Relaxed structures from a DFT study of one Xe atom in organosilicate glass (SiCOH) with one methyl group to three Si (modelled as Si30C10O55H30)

They can include metastable forms, forms that only their symmetry keeps from distorting, and reference structures, such as a clean host or a free molecule. Many lattices were held, and may come from another functional. Learned potentials proposed many of the starting structures, and made any amorphous part.

A cell of the film with one added Xe (10 C, 30 H, 55 O, 30 Si and 1 Xe atoms), relaxed in r2SCAN+rVV10:
126
Lattice="11.9381 -0.1924 -0.2767 -0.1928 12.2302 -0.2485 -0.2786 -0.251 11.684" pbc="T T T"
Si 3.569 7.653 -0.193
C 9.164 9.699 -0.239
O 3.017 9.175 -0.096
O 5.815 3.084 0.022
O 1.279 11.113 -0.038
O 3.373 4.132 0.106
O 0.787 4.558 0.114
O 2.423 6.599 0.224
Si 7.471 10.209 0.243
H 0.04 1.534 0.275
Si 4.256 2.794 0.349
H 9.803 9.696 0.646
Si 2.202 5.066 0.735
O 10.33 5.08 0.674
O 4.849 7.423 0.747
O 7.733 4.685 0.849
O 7.482 11.63 1.06
C 0.587 1.409 1.213
H 1.476 2.041 1.166
O 6.846 9.097 1.251
Si 0.862 11.9 1.311
H 11.629 7.685 1.63
H 9.511 2.202 1.705
Si 9.13 4.643 1.679
O 11.567 10.875 1.702
Si 5.808 8.035 1.871
H -0.037 1.788 2.028
O 4.173 2.459 1.956
H 1.357 8.418 2.184
C 9.477 3.009 2.446
O 2.073 11.879 2.426
O 6.536 1.446 2.526
O 6.619 6.829 2.545
Si 6.907 -0.115 2.637
C 2.176 4.974 2.574
C 0.363 8.342 2.639
O 5.324 11.293 2.602
H 2.007 3.945 2.909
O 8.999 5.763 2.861
Si 11.671 9.786 2.912
H 10.442 3.038 2.965
H 3.129 5.311 2.997
H 1.381 5.603 2.984
O 4.884 8.728 3.008
Si 5.299 2.317 3.099
H 8.709 2.749 3.18
O 5.904 3.754 3.543
H 0.447 7.676 3.506
O 10.161 9.654 3.473
Si 7.788 6.535 3.606
Si 4.875 10.179 3.7
O 7.636 11.878 3.706
Si 2.113 11.434 3.992
O 8.336 7.904 4.24
O 3.399 10.485 4.247
O 0.743 10.632 4.315
O 4.682 1.632 4.429
Si 9.4 9.007 4.73
O 7.156 5.661 4.815
O 5.968 10.221 4.907
Si 6.286 4.323 5.01
Si 7.324 11.109 5.098
O 2.459 0.494 5.219
H 10.226 5.222 5.166
O 8.58 10.181 5.48
Si 3.768 1.298 5.722
O 10.492 8.358 5.709
O 7.205 3.21 5.797
O 4.904 4.647 5.806
C 10.159 5.534 6.213
O 0.725 7.106 6.437
O 7.264 -0.074 6.546
O 3.341 2.654 6.495
H 9.101 5.642 6.473
Si 11.066 7.096 6.535
O 4.624 0.362 6.73
H 10.571 4.727 6.831
O 2.416 5.086 6.817
Si 3.754 4.173 6.86
H 7.386 9.018 7.277
Si 7.391 3.062 7.409
Si 1.888 6.511 7.397
Si 6.042 0.387 7.511
Xe 0.119 1.72 7.487
O 3.18 7.498 7.459
O 6.355 1.919 7.941
O 8.861 2.714 7.992
O 6.999 4.525 7.974
O 10.961 7.503 8.114
H 8.479 10.026 8.236
O 5.607 6.688 8.298
C 7.612 9.363 8.289
H 2.189 9.651 8.314
O 4.396 4.321 8.353
O 5.79 11.637 8.538
Si 4.344 7.673 8.576
O 4.823 9.2 8.611
Si 5.746 5.146 8.774
H 1.131 10.984 8.773
O 1.217 6.396 8.886
H 7.896 8.476 8.864
Si 6.109 10.112 9.035
C 1.995 10.389 9.096
H 2.857 11.058 9.146
H 8.612 0.15 9.562
H 10.371 0.358 9.596
Si 9.137 2.513 9.609
Si -0.024 7.198 9.606
H 3.682 1.394 9.931
C 9.428 0.74 9.995
O 3.739 7.153 9.97
O 10.363 3.467 10.078
O 11.086 6.006 10.277
O 7.787 2.984 10.382
O 6.056 5.008 10.351
O 0.431 8.484 10.469
Si 1.549 9.654 10.722
O 6.195 10.143 10.655
H 9.345 10.121 10.716
H 2.367 0.94 11.02
C 3.437 1.149 10.972
H 8.884 8.438 11.022
H 9.409 0.573 11.078
Si 10.984 4.597 11.059
H 3.982 0.236 11.237
Si 6.712 3.818 11.249

A cell of the film with one added Xe (10 C, 30 H, 55 O, 30 Si and 1 Xe atoms), relaxed in r2SCAN+rVV10:
126
Lattice="11.9381 -0.1924 -0.2767 -0.1928 12.2302 -0.2485 -0.2786 -0.251 11.684" pbc="T T T"
C 9.127 9.703 -0.251
Si 3.554 7.657 -0.226
O 3.006 9.178 -0.107
O 5.802 3.081 -0.011
O 1.267 11.115 -0.031
O 3.354 4.133 0.058
O 0.766 4.559 0.123
H 0.174 1.587 0.242
O 2.399 6.6 0.157
Si 7.426 10.201 0.216
Si 4.241 2.799 0.315
H 9.768 9.733 0.633
Si 2.197 5.075 0.701
O 10.308 5.097 0.66
O 4.818 7.401 0.729
O 7.71 4.701 0.807
O 7.414 11.627 1.021
C 0.607 1.42 1.232
O 6.803 9.091 1.229
H 1.494 2.052 1.32
Si 0.854 11.901 1.32
H 11.68 7.705 1.543
H 9.422 2.191 1.598
Si 9.1 4.636 1.646
H 11.828 1.571 1.707
O 11.548 10.885 1.704
O 4.143 2.474 1.924
Si 5.777 8.019 1.851
H 1.389 8.44 2.194
C 9.431 2.978 2.361
O 2.059 11.857 2.442
O 6.481 1.426 2.521
C 2.224 5.026 2.541
O 6.599 6.816 2.517
Si 6.855 -0.134 2.612
C 0.374 8.346 2.595
O 5.277 11.27 2.592
H 10.411 2.971 2.85
H 2.076 4.007 2.912
H 3.188 5.384 2.923
O 8.963 5.725 2.855
Si 11.655 9.771 2.89
H 1.438 5.661 2.96
O 4.851 8.702 2.994
Si 5.251 2.314 3.08
H 8.681 2.715 3.112
H 0.419 7.659 3.449
O 10.144 9.615 3.442
O 5.878 3.743 3.518
Si 7.756 6.514 3.589
Si 4.845 10.152 3.692
O 7.604 11.849 3.665
Si 2.089 11.402 4.005
O 8.31 7.882 4.219
O 3.375 10.452 4.257
O 0.719 10.595 4.313
O 4.604 1.65 4.407
Si 9.378 8.982 4.703
O 7.108 5.655 4.8
O 5.949 10.197 4.888
Si 6.255 4.306 4.989
H 10.198 5.218 5.139
Si 7.304 11.089 5.064
O 2.425 0.455 5.245
O 8.562 10.164 5.445
Xe 10.908 1.099 5.544
Si 3.725 1.29 5.719
O 10.462 8.339 5.692
O 7.191 3.196 5.761
O 4.869 4.602 5.787
C 10.138 5.517 6.19
O 0.699 7.097 6.417
O 7.255 -0.085 6.506
O 3.276 2.633 6.505
H 9.081 5.618 6.459
Si 11.04 7.08 6.52
O 4.623 0.37 6.705
Si 3.718 4.151 6.848
H 10.556 4.703 6.794
O 2.393 5.082 6.803
H 7.422 9.025 7.253
Si 7.388 3.063 7.373
Si 1.867 6.51 7.375
O 3.155 7.502 7.427
Si 6.044 0.383 7.48
O 6.372 1.91 7.917
O 6.975 4.523 7.928
O 8.866 2.751 7.956
O 10.937 7.488 8.099
H 8.493 10.02 8.244
O 4.373 4.304 8.334
O 5.581 6.675 8.254
C 7.624 9.359 8.273
H 2.179 9.703 8.307
Si 4.331 7.677 8.53
O 4.828 9.198 8.537
O 5.796 11.632 8.506
Si 5.724 5.136 8.736
H 7.896 8.467 8.847
H 1.2 11.085 8.798
O 1.206 6.403 8.869
Si 6.105 10.103 8.995
C 2.028 10.432 9.106
H 2.927 11.047 9.172
H 10.452 0.459 9.407
H 8.707 0.16 9.473
Si 9.146 2.542 9.571
Si -0.031 7.213 9.589
C 9.518 0.771 9.886
H 3.613 1.388 9.906
O 3.74 7.182 9.939
O 10.354 3.513 10.048
O 6.05 4.999 10.308
O 11.096 6.038 10.292
O 7.79 2.969 10.362
O 0.427 8.517 10.422
O 6.16 10.116 10.618
Si 1.548 9.675 10.712
H 9.297 10.111 10.684
H 9.584 0.557 10.958
C 3.428 1.139 10.958
H 8.861 8.431 11.037
H 2.371 0.887 11.06
Si 10.974 4.622 11.054
H 4.022 0.25 11.199
Si 6.702 3.812 11.211

A cell of the film with one added Xe (10 C, 30 H, 55 O, 30 Si and 1 Xe atoms), relaxed in r2SCAN+rVV10:
126
Lattice="11.9381 -0.1924 -0.2767 -0.1928 12.2302 -0.2485 -0.2786 -0.251 11.684" pbc="T T T"
H 8.908 8.634 -0.302
Si 3.45 7.613 -0.23
O 5.842 2.99 -0.124
O 3.381 4.138 -0.074
O 0.732 4.472 -0.095
O 2.255 6.546 -0.063
O 2.947 9.14 -0.061
C 8.831 9.682 0.012
O 1.345 11.17 0.056
Si 4.264 2.795 0.193
Si 7.067 10.116 0.274
Si 2.144 5.02 0.515
O 10.354 5.131 0.573
H 0.51 1.79 0.68
O 7.912 4.267 0.822
O 4.495 7.233 0.928
Xe 9.516 0.932 0.965
H 9.373 9.785 0.956
O 6.818 11.513 1.065
O 6.426 8.972 1.223
Si 0.979 11.838 1.485
C 0.995 1.426 1.586
H 2.002 1.847 1.64
Si 9.232 4.715 1.667
O 4.143 2.486 1.802
O 11.601 10.853 1.766
H -0.158 7.884 1.877
Si 5.467 7.94 1.983
C 2.117 5.004 2.356
H 1.453 8.45 2.364
H 0.447 1.809 2.453
H 10.705 2.885 2.502
Si 6.368 12.007 2.517
O 8.809 6 2.579
O 2.127 11.592 2.639
O 6.342 1.367 2.726
H 1.988 3.989 2.743
H 1.292 5.619 2.729
O 6.326 6.774 2.657
C 0.415 8.329 2.699
H 3.052 5.405 2.762
C 9.974 3.576 2.914
Si 11.625 9.737 2.958
O 4.985 11.28 2.952
Si 5.11 2.348 3.078
O 4.611 8.671 3.147
O 10.077 9.553 3.397
H 9.236 3.008 3.49
O 5.74 3.781 3.489
Si 7.639 6.541 3.545
H 0.423 7.63 3.543
H 10.512 4.229 3.611
O 7.474 11.638 3.65
Si 4.675 10.053 3.973
O 8.169 7.901 4.215
Si 2.012 11.287 4.238
O 4.294 1.787 4.351
O 0.577 10.569 4.471
O 7.182 5.55 4.748
Si 9.326 8.922 4.673
O 3.239 10.306 4.657
Si 6.2 4.288 4.954
O 5.902 10.032 5.05
Si 7.253 10.959 5.107
O 2.328 0.417 5.378
H 10.064 5.134 5.354
O 8.567 10.105 5.472
O 10.438 8.219 5.587
Si 3.635 1.306 5.742
O 7.089 3.11 5.672
O 4.854 4.606 5.826
C 10.139 5.493 6.383
O 0.724 7.06 6.416
O 7.25 -0.15 6.499
Si 11.065 7.068 6.527
O 4.651 0.364 6.582
O 3.282 2.612 6.634
H 9.121 5.629 6.763
Si 3.739 4.138 6.931
O 2.388 5.035 6.906
H 10.61 4.702 6.978
Si 7.356 3.016 7.273
Si 6.025 0.357 7.437
Si 1.888 6.5 7.403
O 3.226 7.418 7.444
H 7.574 9.035 7.367
O 8.861 2.717 7.764
O 6.995 4.485 7.839
O 6.355 1.881 7.874
O 10.989 7.615 8.064
H 8.502 10.171 8.346
H 10.511 0.715 8.393
O 4.434 4.305 8.403
O 5.669 6.64 8.35
O 4.877 9.155 8.383
C 7.686 9.445 8.374
H 2.21 9.684 8.383
Si 4.399 7.637 8.542
O 5.727 11.623 8.475
Si 5.828 5.086 8.772
H 1.29 11.123 8.824
O 1.228 6.511 8.896
H 7.993 8.614 9.017
Si 6.07 10.098 8.96
C 2.08 10.441 9.163
H 3.007 11.013 9.227
C 10.034 0.844 9.37
Si 9.246 2.511 9.356
H 9.285 0.053 9.477
Si -0.027 7.319 9.585
H 3.591 1.377 9.797
O 10.264 3.669 9.852
O 3.849 7.25 10.004
H 10.79 0.706 10.144
O 7.867 2.706 10.222
O 11.088 6.12 10.246
O 6.301 4.875 10.308
O 0.373 8.622 10.449
O 5.958 10.026 10.575
Si 1.545 9.719 10.766
C 3.401 1.146 10.852
Si 10.956 4.663 10.92
H 2.336 0.931 10.965
H 9.062 10.047 10.951
H 3.969 0.242 11.101
Si 6.864 3.586 11.154

A cell of the film (10 C, 30 H, 55 O and 30 Si atoms), relaxed in r2SCAN+rVV10:
125
Lattice="11.9381 -0.1924 -0.2767 -0.1928 12.2302 -0.2485 -0.2786 -0.251 11.684" pbc="T T T"
Si 3.57 7.651 -0.193
C 9.134 9.724 -0.225
O 3.024 9.174 -0.082
O 5.813 3.074 -0.019
O 1.304 11.125 -0.005
O 3.371 4.139 0.064
O 0.782 4.554 0.119
O 2.412 6.6 0.194
Si 7.433 10.223 0.239
H 0.125 1.551 0.279
Si 4.251 2.8 0.314
Si 2.206 5.068 0.713
O 10.323 5.051 0.687
H 9.771 9.742 0.662
O 7.729 4.658 0.839
O 4.832 7.4 0.766
O 7.419 11.648 1.046
C 0.607 1.411 1.249
O 6.806 9.111 1.248
H 1.498 2.043 1.273
Si 0.873 11.899 1.347
H 11.722 7.683 1.593
H 9.468 2.168 1.682
Si 9.117 4.609 1.683
O 11.576 10.86 1.719
O 4.156 2.473 1.922
Si 5.791 8.034 1.879
H -0.071 1.778 2.026
H 1.427 8.426 2.246
C 9.448 2.966 2.433
O 6.627 6.839 2.54
O 2.071 11.874 2.475
Si 6.866 -0.115 2.641
O 6.491 1.445 2.555
C 2.215 4.996 2.552
C 0.411 8.332 2.645
O 5.288 11.289 2.623
H 2.072 3.971 2.908
O 8.975 5.717 2.875
Si 11.681 9.76 2.918
H 10.413 2.973 2.952
H 3.169 5.36 2.952
H 1.416 5.618 2.967
O 4.865 8.718 3.021
Si 5.248 2.327 3.095
H 8.675 2.708 3.164
O 5.86 3.761 3.539
H 0.455 7.652 3.504
O 10.167 9.602 3.462
Si 7.777 6.516 3.614
Si 4.857 10.167 3.72
O 7.619 11.864 3.689
Si 2.098 11.416 4.038
O 8.346 7.87 4.259
O 3.388 10.47 4.288
O 0.73 10.605 4.342
O 4.587 1.666 4.416
Si 9.403 8.985 4.733
O 7.113 5.66 4.818
O 5.967 10.206 4.913
Si 6.251 4.317 5.008
Si 7.322 11.098 5.085
H 10.188 5.248 5.181
O 2.423 0.467 5.281
O 8.582 10.172 5.459
Si 3.729 1.302 5.74
O 10.488 8.363 5.736
O 7.184 3.201 5.774
O 4.872 4.619 5.818
C 10.131 5.545 6.233
O 7.275 -0.079 6.531
O 3.294 2.641 6.54
H 9.076 5.654 6.503
O 0.707 7.097 6.466
Si 11.05 7.097 6.565
O 4.642 0.379 6.709
H 10.542 4.727 6.835
Si 3.732 4.159 6.888
O 2.4 5.081 6.859
H 7.416 9.026 7.276
Si 7.399 3.066 7.384
Si 1.875 6.512 7.426
Si 6.056 0.39 7.495
O 3.167 7.499 7.469
O 6.382 1.916 7.935
O 6.999 4.527 7.948
O 8.881 2.741 7.953
O 10.948 7.505 8.144
H 8.491 10.038 8.248
O 5.603 6.681 8.283
C 7.626 9.372 8.291
H 2.191 9.671 8.335
O 4.4 4.309 8.368
O 5.794 11.637 8.519
Si 4.348 7.674 8.567
O 4.834 9.199 8.575
Si 5.752 5.142 8.763
H 1.18 11.036 8.808
O 1.212 6.413 8.92
H 7.908 8.486 8.87
Si 6.11 10.113 9.018
C 2.022 10.407 9.125
H 2.908 11.043 9.182
H 10.465 0.446 9.427
H 8.718 0.155 9.49
Si 9.163 2.537 9.57
Si -0.029 7.219 9.637
C 9.531 0.768 9.897
H 3.636 1.388 9.905
O 10.369 3.514 10.045
O 3.763 7.169 9.975
O 6.09 5.006 10.334
O 11.089 6.04 10.329
O 7.809 2.964 10.364
O 0.427 8.516 10.483
O 6.171 10.14 10.639
Si 1.56 9.669 10.744
H 9.31 10.138 10.718
H 9.59 0.565 10.972
H 2.365 0.912 11.04
C 3.428 1.145 10.954
Si 10.981 4.61 11.069
H 8.866 8.456 11.053
H 4.003 0.247 11.208
Si 6.725 3.8 11.226

A cell of the film with one added Xe (10 C, 30 H, 55 O, 30 Si and 1 Xe atoms), relaxed in r2SCAN+rVV10:
126
Lattice="12.0068 0.1741 -0.2064 0.1736 11.9403 -0.0098 -0.2065 -0.0116 12.2432" pbc="T T T"
O 8.912 1.97 -0.026
C 11.213 0.301 0.077
H 2.857 0.503 0.056
H 2.759 9.436 0.07
O 8.784 8.67 0.156
O 8.708 11.298 0.229
H 11.861 1.15 0.313
O 6.748 3.474 0.251
Si 8.344 3.418 0.425
O 6.49 9.977 0.355
Si 3.091 4.939 0.502
H 11.802 11.345 0.539
Si 9.495 0.604 0.632
Si 8.041 9.948 0.811
Si 5.038 9.531 0.918
O 3.532 6.254 1.321
O 2.452 3.883 1.55
O 5.293 8.127 1.702
O 8.72 3.711 1.957
O 4.574 10.616 2.049
O 9.413 0.75 2.257
H 1.642 0.923 2.301
O 4.372 2.259 2.305
Si 4.521 6.906 2.406
O 8.213 9.848 2.421
O 6.814 1.23 2.733
Si 2.942 2.936 2.768
O 5.629 5.833 2.898
H 11.591 9 2.978
C 1.676 1.652 3.117
H 0.676 2.08 3.231
Si 8.303 1.02 3.393
Si 5.384 1.609 3.391
H 11.303 4.139 3.377
Si 8.881 3.844 3.562
H 0.527 10.283 3.554
Si 4.795 10.714 3.649
H 10.479 5.673 3.651
O 3.658 7.431 3.668
C 11.776 9.767 3.736
C 10.497 4.617 3.944
H 10.852 10.335 3.88
O 4.644 0.328 4.048
H 1.922 1.116 4.04
Si 7.816 10.175 3.953
O 3.284 3.815 4.12
O 6.208 10.056 4.103
O 8.725 2.343 4.205
O 7.653 4.696 4.155
Si 6.399 5.664 4.316
O 8.367 11.656 4.341
O 3.592 9.972 4.422
O 5.572 2.637 4.626
O 6.954 7.081 4.811
H 11.084 2.106 4.897
Si 3.37 8.43 4.902
H 11.824 0.504 5.05
H 10.746 4.571 5.006
O 8.486 9.156 5.01
Si 4.495 3.707 5.211
O 5.314 5.091 5.388
O 1.852 8.261 5.382
Si 0.346 8.848 5.518
C 11.234 1.264 5.571
O 11.44 7.745 5.743
H 10.255 0.832 5.797
Si 7.828 7.934 5.856
O 4.37 8.11 6.113
O 9.02 7.082 6.529
O 3.932 3.258 6.65
O 0.32 9.984 6.694
Si 10.589 7.048 6.916
O 1.551 2.212 6.955
O 6.837 8.454 7.01
O 3.665 0.635 7.07
O 11.021 5.493 7.12
Si 0.086 1.589 7.308
Si 3.092 2.121 7.423
Si 5.261 8.64 7.362
O 5.052 10.249 7.559
Xe 7.454 1.179 7.724
O 11.29 2.934 7.913
O 2.512 10.512 8.075
Si 0.899 10.621 8.063
Si 3.937 11.29 8.053
O 0.285 0.239 8.237
O 10.833 7.872 8.289
Si 11.165 4.471 8.381
H 4.81 6.606 8.589
H 8.262 9.326 8.681
C 4.753 7.671 8.833
O 3.216 2.331 9.025
H 5.303 4.371 9.038
H 3.71 7.898 9.081
O 9.851 4.659 9.328
O 0.341 9.753 9.312
H 6.941 3.863 9.462
O 0.464 4.747 9.457
Si 11.646 8.538 9.527
O 4.285 11.854 9.538
H 5.371 7.853 9.716
C 8.029 9.511 9.73
C 6.049 4.374 9.84
H 6.949 9.412 9.861
H 8.283 10.551 9.96
H 6.327 5.409 10.059
Si 3.679 1.334 10.25
O 0.747 7.287 10.245
O 8.833 6.835 10.505
Si 9.638 5.451 10.737
Si 0.543 5.747 10.741
O 10.585 8.826 10.705
Si 9.002 8.425 10.841
H 1.482 0.507 10.961
O 4.96 1.994 10.982
H 3.63 10.158 11.109
H 11.206 12.077 11.226
Si 5.407 3.522 11.337
O 11.126 5.789 11.319
C 2.301 1.061 11.431
H 3.623 8.403 11.356
O 1.752 5.343 11.689
H 1.902 2.015 11.791
O 8.826 4.535 11.754
O 4.121 4.306 11.944
C 3.549 9.37 11.862

A cell of the film with one added Xe (10 C, 30 H, 55 O, 30 Si and 1 Xe atoms), relaxed in r2SCAN+rVV10:
126
Lattice="12.0068 0.1741 -0.2064 0.1736 11.9403 -0.0098 -0.2065 -0.0116 12.2432" pbc="T T T"
O 8.918 1.883 0.008
H 2.829 9.357 0.022
H 2.928 0.502 0.067
C 11.293 0.323 0.156
O 8.785 8.586 0.219
O 6.82 3.482 0.252
O 8.837 11.203 0.266
H 11.893 1.215 0.36
Si 8.411 3.358 0.437
Si 3.17 4.975 0.424
O 6.551 10.004 0.367
Si 9.555 0.552 0.686
H 11.93 11.409 0.65
Si 5.087 9.558 0.896
Si 8.09 9.902 0.856
O 3.608 6.32 1.196
O 2.524 3.959 1.509
O 5.337 8.176 1.723
O 8.803 3.664 1.962
Xe 0.333 7.156 1.983
O 4.589 10.663 1.992
H 1.651 0.997 2.207
O 9.426 0.707 2.306
O 4.399 2.298 2.275
Si 4.525 6.944 2.358
O 8.223 9.819 2.471
O 6.824 1.238 2.72
Si 2.971 2.986 2.722
O 5.593 5.846 2.877
C 1.677 1.72 3.028
H 0.681 2.164 3.119
H 10.912 9.357 3.263
Si 8.296 1.01 3.414
Si 5.391 1.627 3.365
H 11.299 4.203 3.445
Si 8.886 3.825 3.571
O 3.602 7.453 3.585
H 0.192 10.4 3.551
Si 4.774 10.742 3.598
H 10.434 5.688 3.832
C 11.464 10.015 3.936
O 4.626 0.353 4.008
H 1.892 1.174 3.953
C 10.47 4.612 4.032
Si 7.778 10.176 3.985
O 3.291 3.826 4.105
O 7.617 4.669 4.082
O 6.166 10.065 4.084
O 8.723 2.331 4.228
Si 6.386 5.658 4.278
O 3.545 10.005 4.332
H 10.754 10.736 4.351
O 8.314 11.662 4.374
O 5.579 2.642 4.611
O 6.975 7.064 4.763
Si 3.274 8.47 4.798
H 11.166 2.114 4.87
H 10.699 4.483 5.092
O 8.413 9.179 5.082
H -0.075 0.354 5.238
Si 4.5 3.708 5.197
O 1.726 8.347 5.191
O 5.315 5.097 5.372
C 11.309 1.267 5.542
Si 0.251 8.932 5.527
H 10.331 0.817 5.734
O 11.382 7.802 5.751
Si 7.77 7.914 5.872
O 4.224 8.132 6.049
O 3.953 3.24 6.636
O 8.974 7.101 6.571
O 0.364 9.977 6.774
Si 10.552 7.085 6.926
O 1.59 2.194 6.994
O 6.708 8.347 6.996
O 3.695 0.608 7.09
O 11.007 5.534 7.096
Si 0.11 1.593 7.305
Si 5.132 8.571 7.322
Si 3.136 2.104 7.436
O 4.993 10.178 7.578
O 11.297 2.961 7.849
Si 0.886 10.646 8.142
Si 3.949 11.277 8.094
O 2.497 10.563 8.203
O 0.25 0.262 8.268
Si 11.183 4.491 8.331
O 10.811 7.897 8.305
H 4.602 6.497 8.449
C 4.59 7.55 8.747
H 8.193 9.161 8.734
O 3.292 2.325 9.034
H 5.391 4.322 9.013
H 3.562 7.804 9.029
O 9.882 4.645 9.297
H 7.013 3.752 9.42
O 0.505 4.766 9.373
O 0.295 9.784 9.38
H 5.231 7.661 9.625
Si 11.623 8.544 9.554
O 4.376 11.854 9.553
C 6.152 4.313 9.801
C 7.955 9.361 9.781
H 6.886 9.18 9.923
H 6.478 5.342 9.982
H 8.13 10.423 9.979
O 0.75 7.297 10.225
Si 3.755 1.33 10.262
O 8.862 6.753 10.572
Si 9.701 5.383 10.736
Si 0.599 5.737 10.677
O 10.565 8.785 10.746
Si 8.993 8.345 10.899
H 1.555 0.499 10.97
O 5.033 1.987 11
H 3.672 10.158 11.084
Si 5.494 3.517 11.322
O 11.203 5.718 11.274
H 3.753 8.4 11.301
H 11.294 12.059 11.312
C 2.373 1.055 11.438
O 1.845 5.331 11.577
H 1.971 2.011 11.794
O 8.947 4.423 11.751
C 3.625 9.353 11.822
O 4.212 4.324 11.901

A cell of the film with one added Xe (10 C, 30 H, 55 O, 30 Si and 1 Xe atoms), relaxed in r2SCAN+rVV10:
126
Lattice="12.0068 0.1741 -0.2064 0.1736 11.9403 -0.0098 -0.2065 -0.0116 12.2432" pbc="T T T"
O 8.864 8.819 0.049
H 3.081 0.259 0.145
O 6.643 3.61 0.238
O 6.382 9.638 0.21
O 8.218 11.413 0.161
H 11.647 0.229 0.289
Si 8.243 3.488 0.349
H 2.623 9.243 0.27
Si 9.206 0.581 0.43
Xe 11.774 3.096 0.52
Si 3.062 4.928 0.571
Si 7.893 9.928 0.704
Si 4.972 9.418 0.968
O 3.635 6.253 1.281
O 2.528 3.963 1.753
O 8.681 3.737 1.874
O 5.225 8.15 1.957
O 4.729 10.671 1.996
O 9.327 0.719 2.054
O 8.108 9.826 2.309
H 1.638 0.998 2.525
O 4.421 2.325 2.471
Si 4.489 6.836 2.509
O 6.806 1.242 2.834
Si 3.003 2.996 2.956
O 5.602 5.77 2.996
H 11.766 9.017 2.969
Si 8.351 0.985 3.308
C 1.769 1.696 3.359
H 11.321 4.246 3.386
Si 5.395 1.592 3.536
Si 8.9 3.821 3.477
H 0.792 2.11 3.618
H 10.4 5.738 3.574
H 0.635 10.327 3.597
Si 4.86 10.681 3.615
C 11.89 9.784 3.74
O 3.537 7.247 3.752
H 10.941 10.319 3.846
C 10.457 4.69 3.889
Si 7.863 10.142 3.875
O 4.632 0.275 4.084
O 8.876 2.296 4.079
O 7.63 4.557 4.137
O 6.267 10.07 4.141
H 2.131 1.127 4.223
O 8.497 11.599 4.233
O 3.343 3.858 4.314
O 3.644 9.855 4.276
Si 6.442 5.59 4.372
O 5.558 2.543 4.84
O 7.07 6.993 4.812
Si 3.403 8.374 4.907
O 8.57 9.092 4.88
H 11.071 2.165 5.001
H 10.646 4.674 4.966
H 11.811 0.558 5.096
Si 4.551 3.697 5.397
O 5.425 5.052 5.522
O 1.924 8.319 5.511
Si 0.403 8.875 5.546
C 11.237 1.307 5.651
O 11.508 7.747 5.718
Si 7.926 7.919 5.805
H 10.26 0.874 5.886
O 4.48 8.105 6.065
O 9.11 7.103 6.537
O 0.31 10.013 6.719
O 3.966 3.319 6.851
Si 10.683 7.044 6.905
O 6.936 8.508 6.929
O 1.577 2.245 7.016
O 3.716 0.691 7.102
O 11.113 5.488 7.125
Si 5.363 8.689 7.297
Si 0.118 1.609 7.375
O 5.116 10.297 7.45
Si 3.1 2.138 7.533
O 11.32 2.942 7.998
O 2.57 10.527 8.002
Si 4 11.299 8.018
Si 0.958 10.635 8.065
O 0.342 0.248 8.284
O 10.964 7.864 8.271
Si 11.193 4.493 8.419
H 4.974 6.711 8.647
H 8.36 9.404 8.561
C 4.882 7.787 8.819
H 5.126 4.386 9.026
O 3.15 2.234 9.15
H 3.832 7.996 9.054
O 9.839 4.728 9.297
O 0.465 9.745 9.325
H 6.764 3.829 9.383
O 0.461 4.755 9.55
Si 11.752 8.535 9.518
O 4.353 11.783 9.531
C 8.168 9.649 9.605
H 5.488 8.05 9.691
C 5.9 4.361 9.798
H 7.086 9.666 9.757
H 8.53 10.666 9.792
H 6.217 5.386 10.016
Si 3.72 1.216 10.317
O 0.83 7.289 10.292
O 8.776 6.928 10.422
Si 9.569 5.54 10.684
Si 9.049 8.511 10.741
O 10.651 8.82 10.653
Si 0.513 5.778 10.817
H 10.721 0.304 10.919
O 4.994 1.943 11.005
H 1.577 0.327 11.168
H 3.42 9.964 11.245
Si 5.309 3.513 11.318
O 11.037 5.926 11.29
H 3.468 8.218 11.524
C 2.445 0.85 11.581
O 8.722 4.615 11.675
O 3.954 4.201 11.897
O 1.625 5.35 11.874
H 10.706 10.787 11.888
C 10.74 11.879 11.931
H 2.101 1.79 12.023
C 3.393 9.19 12.019
O 8.5 2.004 12.087
